Relaxed surfaces of AlTaO4 (C2/m)

Miller indices refer to the conventional cell with roughly a = 12.1 Å, b = 3.8 Å, c = 6.4 Å, beta = 107.7°. A slab's termination, or an adsorbate's site, needn't be the most stable one. Unless it was free, the lattice is the bulk crystal's, which may come from another functional.

A (001) slab with H2O added as an adsorbate (8 Al, 2 H, 33 O and 8 Ta atoms), relaxed in r2SCAN with the first 34 atoms held:
51
Lattice="1.8893 6.0655 0 -7.5571 0 0 0 0 25.5368" pbc="T T F"
O -3.779 0.048 6.139
O 0 0.048 6.139
O -3.779 3.857 6.261
O 0 3.857 6.261
O -5.668 2.303 6.395
O -1.889 2.303 6.395
Al -5.668 4.32 6.522
Al -1.889 4.32 6.522
Ta -3.779 1.805 6.769
Ta 0 1.805 6.769
O -5.668 4.392 8.309
O -1.889 4.392 8.309
O -3.779 1.676 8.567
O 0 1.676 8.567
Ta -5.668 4.252 10.103
Ta -1.889 4.252 10.103
O -3.779 3.759 10.284
O 0 3.759 10.284
Al -3.779 1.809 10.395
Al 0 1.809 10.395
O -5.668 2.174 10.639
O -1.889 2.174 10.639
O -5.668 6.052 10.682
O -1.889 6.052 10.682
O -3.779 1.929 12.398
O 0 1.929 12.398
O -5.668 4.117 12.355
O -1.889 4.117 12.355
Al -5.668 2.295 12.642
Al -1.889 2.295 12.642
O -5.668 0.344 12.753
O -1.889 0.344 12.753
Ta -5.668 5.917 12.934
Ta -1.889 5.917 12.934
O -5.669 2.389 14.425
O -1.796 2.508 14.428
O -1.899 5.757 14.738
O -5.72 5.77 14.752
Ta -5.639 2.355 16.222
Ta -1.842 2.441 16.227
O 0.043 1.658 16.538
O -3.716 2.586 16.465
Al -1.781 5.763 16.512
Al 1.478 5.859 16.566
O -2.091 0.464 16.789
O -6.101 4.057 16.777
O -5.116 0.547 17.044
O -1.545 4.106 17.002
H -6.117 0.095 17.9
O -5.192 5.883 18.258
H -5.138 4.976 18.576

A (001) slab with H2O added as an adsorbate (8 Al, 2 H, 33 O and 8 Ta atoms), relaxed in r2SCAN with the first 34 atoms held:
51
Lattice="1.8893 6.0655 0 -7.5571 0 0 0 0 25.5368" pbc="T T F"
O -3.779 0.048 6.139
O 0 0.048 6.139
O -3.779 3.857 6.261
O 0 3.857 6.261
O -5.668 2.303 6.395
O -1.889 2.303 6.395
Al -5.668 4.32 6.522
Al -1.889 4.32 6.522
Ta -3.779 1.805 6.769
Ta 0 1.805 6.769
O -5.668 4.392 8.309
O -1.889 4.392 8.309
O -3.779 1.676 8.567
O 0 1.676 8.567
Ta -5.668 4.252 10.103
Ta -1.889 4.252 10.103
O -3.779 3.759 10.284
O 0 3.759 10.284
Al -3.779 1.809 10.395
Al 0 1.809 10.395
O -5.668 2.174 10.639
O -1.889 2.174 10.639
O -5.668 6.052 10.682
O -1.889 6.052 10.682
O -3.779 1.929 12.398
O 0 1.929 12.398
O -5.668 4.117 12.355
O -1.889 4.117 12.355
Al -5.668 2.295 12.642
Al -1.889 2.295 12.642
O -5.668 0.344 12.753
O -1.889 0.344 12.753
Ta -5.668 5.917 12.934
Ta -1.889 5.917 12.934
O -5.676 2.41 14.501
O -1.879 2.431 14.463
O -1.887 5.747 14.724
O -5.671 5.79 14.722
Ta -5.66 2.322 16.321
Ta -1.892 2.287 16.257
Al -1.891 5.828 16.501
Al -5.672 5.865 16.492
O -3.773 1.791 16.597
O -0.004 1.772 16.644
O -5.66 0.197 16.797
O -1.9 0.243 16.782
O -1.873 4.037 16.917
O -5.694 4.099 16.869
H -5.787 1.076 18.633
O -5.621 2.029 18.732
H -6.41 2.419 19.122

A (001) slab with NH3 added as an adsorbate (8 Al, 3 H, 1 N, 32 O and 8 Ta atoms), relaxed in r2SCAN with the first 34 atoms held:
52
Lattice="1.8893 6.0655 0 -7.5571 0 0 0 0 25.5368" pbc="T T F"
O -3.779 0.048 6.139
O 0 0.048 6.139
O -3.779 3.857 6.261
O 0 3.857 6.261
O -5.668 2.303 6.395
O -1.889 2.303 6.395
Al -5.668 4.32 6.522
Al -1.889 4.32 6.522
Ta -3.779 1.805 6.769
Ta 0 1.805 6.769
O -5.668 4.392 8.309
O -1.889 4.392 8.309
O -3.779 1.676 8.567
O 0 1.676 8.567
Ta -5.668 4.252 10.103
Ta -1.889 4.252 10.103
O -3.779 3.759 10.284
O 0 3.759 10.284
Al -3.779 1.809 10.395
Al 0 1.809 10.395
O -5.668 2.174 10.639
O -1.889 2.174 10.639
O -5.668 6.052 10.682
O -1.889 6.052 10.682
O -3.779 1.929 12.398
O 0 1.929 12.398
O -5.668 4.117 12.355
O -1.889 4.117 12.355
Al -5.668 2.295 12.642
Al -1.889 2.295 12.642
O -5.668 0.344 12.753
O -1.889 0.344 12.753
Ta -5.668 5.917 12.934
Ta -1.889 5.917 12.934
O -5.671 2.382 14.43
O -1.79 2.51 14.425
O -1.89 5.736 14.733
O -5.728 5.789 14.755
Ta -5.626 2.337 16.23
Ta -1.843 2.447 16.223
O -3.705 2.586 16.478
Al -1.799 5.764 16.505
O 0.036 1.68 16.582
Al 1.49 5.864 16.578
O -2.099 0.467 16.785
O -6.021 4.068 16.803
O -5.147 0.537 17.001
O -1.536 4.11 17.015
H -6.304 0.02 18.345
N -5.422 5.941 18.505
H -0.112 0.651 19.048
H -5.581 5.07 18.995

A (001) slab with NH3 added as an adsorbate (8 Al, 3 H, 1 N, 32 O and 8 Ta atoms), relaxed in r2SCAN with the first 34 atoms held:
52
Lattice="1.8893 6.0655 0 -7.5571 0 0 0 0 25.5368" pbc="T T F"
O -3.779 0.048 6.139
O 0 0.048 6.139
O -3.779 3.857 6.261
O 0 3.857 6.261
O -5.668 2.303 6.395
O -1.889 2.303 6.395
Al -5.668 4.32 6.522
Al -1.889 4.32 6.522
Ta -3.779 1.805 6.769
Ta 0 1.805 6.769
O -5.668 4.392 8.309
O -1.889 4.392 8.309
O -3.779 1.676 8.567
O 0 1.676 8.567
Ta -5.668 4.252 10.103
Ta -1.889 4.252 10.103
O -3.779 3.759 10.284
O 0 3.759 10.284
Al -3.779 1.809 10.395
Al 0 1.809 10.395
O -5.668 2.174 10.639
O -1.889 2.174 10.639
O -5.668 6.052 10.682
O -1.889 6.052 10.682
O -3.779 1.929 12.398
O 0 1.929 12.398
O -5.668 4.117 12.355
O -1.889 4.117 12.355
Al -5.668 2.295 12.642
Al -1.889 2.295 12.642
O -5.668 0.344 12.753
O -1.889 0.344 12.753
Ta -5.668 5.917 12.934
Ta -1.889 5.917 12.934
O -5.67 2.4 14.508
O -1.887 2.43 14.466
O -1.871 5.742 14.724
O -5.686 5.796 14.72
Ta -5.664 2.31 16.337
Ta -1.891 2.281 16.259
Al -1.899 5.822 16.496
Al -5.652 5.868 16.486
O -3.768 1.799 16.637
O -0.009 1.77 16.654
O -5.652 0.194 16.751
O -1.904 0.243 16.79
O -1.878 4.031 16.939
O -5.678 4.109 16.86
N -5.659 2.222 18.766
H -5.662 1.274 19.123
H -6.473 2.716 19.11
H -4.835 2.706 19.099

A (001) slab with NH3 added as an adsorbate (8 Al, 3 H, 1 N, 32 O and 8 Ta atoms), relaxed in r2SCAN with the first 34 atoms held:
52
Lattice="1.8893 6.0655 0 -7.5571 0 0 0 0 25.5368" pbc="T T F"
O -3.779 0.048 6.139
O 0 0.048 6.139
O -3.779 3.857 6.261
O 0 3.857 6.261
O -5.668 2.303 6.395
O -1.889 2.303 6.395
Al -5.668 4.32 6.522
Al -1.889 4.32 6.522
Ta -3.779 1.805 6.769
Ta 0 1.805 6.769
O -5.668 4.392 8.309
O -1.889 4.392 8.309
O -3.779 1.676 8.567
O 0 1.676 8.567
Ta -5.668 4.252 10.103
Ta -1.889 4.252 10.103
O -3.779 3.759 10.284
O 0 3.759 10.284
Al -3.779 1.809 10.395
Al 0 1.809 10.395
O -5.668 2.174 10.639
O -1.889 2.174 10.639
O -5.668 6.052 10.682
O -1.889 6.052 10.682
O -3.779 1.929 12.398
O 0 1.929 12.398
O -5.668 4.117 12.355
O -1.889 4.117 12.355
Al -5.668 2.295 12.642
Al -1.889 2.295 12.642
O -5.668 0.344 12.753
O -1.889 0.344 12.753
Ta -5.668 5.917 12.934
Ta -1.889 5.917 12.934
O -5.67 2.425 14.436
O -1.887 2.455 14.458
O -5.671 5.81 14.75
O -1.887 5.764 14.724
Ta -5.668 2.277 16.223
Ta -1.892 2.316 16.25
Al -1.883 5.842 16.496
O -0.004 1.799 16.635
O -3.776 1.908 16.623
Al -5.685 5.858 16.613
O -5.59 0.255 16.773
O -1.964 0.283 16.772
O -5.707 4.019 16.854
O -1.856 4.062 16.94
N -5.664 5.909 18.676
H -4.832 5.416 18.977
H 1.073 5.411 19.002
H 0.007 0.774 19.074

A (001) slab (8 Al, 32 O and 8 Ta atoms), relaxed in r2SCAN with the first 34 atoms held:
48
Lattice="1.8893 6.0655 0 -7.5571 0 0 0 0 25.5368" pbc="T T F"
O -3.779 0.048 6.139
O 0 0.048 6.139
O -3.779 3.857 6.261
O 0 3.857 6.261
O -5.668 2.303 6.395
O -1.889 2.303 6.395
Al -5.668 4.32 6.522
Al -1.889 4.32 6.522
Ta -3.779 1.805 6.769
Ta 0 1.805 6.769
O -5.668 4.392 8.309
O -1.889 4.392 8.309
O -3.779 1.676 8.567
O 0 1.676 8.567
Ta -5.668 4.252 10.103
Ta -1.889 4.252 10.103
O -3.779 3.759 10.284
O 0 3.759 10.284
Al -3.779 1.809 10.395
Al 0 1.809 10.395
O -5.668 2.174 10.639
O -1.889 2.174 10.639
O -5.668 6.052 10.682
O -1.889 6.052 10.682
O -3.779 1.929 12.398
O 0 1.929 12.398
O -5.668 4.117 12.355
O -1.889 4.117 12.355
Al -5.668 2.295 12.642
Al -1.889 2.295 12.642
O -5.668 0.344 12.753
O -1.889 0.344 12.753
Ta -5.668 5.917 12.934
Ta -1.889 5.917 12.934
O -1.771 2.475 14.44
O -5.723 2.4 14.476
O -1.885 5.716 14.723
O -5.73 5.751 14.735
Ta -1.854 2.413 16.242
Ta -5.639 2.347 16.289
O -3.716 2.548 16.467
Al -1.838 5.745 16.506
Al 1.463 5.843 16.469
O 0.019 1.593 16.676
O -2.109 0.414 16.768
O -5.201 0.527 16.917
O -5.942 4.137 16.923
O -1.543 4.085 16.98
